Relaxed crystal structures

Sc2AuSi2 (I4/mmm), relaxed in r2SCAN:
{"group": "I4/mmm", "cell": {"a": 3.475, "c": 15.541}, "sites": [["Au", "2a", 0, 0, 0], ["Si", "4d", 0, 0.5, 0.25], ["Sc", "4e", 0, 0, 0.3927]]}

Au2Be2Si (I4/mmm), relaxed in r2SCAN:
{"group": "I4/mmm", "cell": {"a": 3.399, "c": 12.29}, "sites": [["Si", "2a", 0, 0, 0], ["Be", "4d", 0, 0.5, 0.25], ["Au", "4e", 0, 0, 0.3826]]}

LaAu2Si2 (I4/mmm), relaxed in r2SCAN:
{"group": "I4/mmm", "cell": {"a": 4.456, "c": 10.131}, "sites": [["La", "2a", 0, 0, 0], ["Si", "4d", 0, 0.5, 0.25], ["Au", "4e", 0, 0, 0.3634]]}

BaAu2Si2 (I4/mmm), relaxed in r2SCAN:
{"group": "I4/mmm", "cell": {"a": 4.558, "c": 10.645}, "sites": [["Ba", "2a", 0, 0, 0], ["Si", "4d", 0, 0.5, 0.25], ["Au", "4e", 0, 0, 0.3546]]}

SrAu2Si2 (I4/mmm), relaxed in PBEsol:
{"group": "I4/mmm", "cell": {"a": 4.422, "c": 10.326}, "sites": [["Sr", "2a", 0, 0, 0], ["Si", "4d", 0, 0.5, 0.25], ["Au", "4e", 0, 0, 0.364]]}

AcAu2Si2 (I4/mmm), relaxed in r2SCAN:
{"group": "I4/mmm", "cell": {"a": 4.505, "c": 10.357}, "sites": [["Ac", "2a", 0, 0, 0], ["Si", "4d", 0, 0.5, 0.25], ["Au", "4e", 0, 0, 0.3626]]}
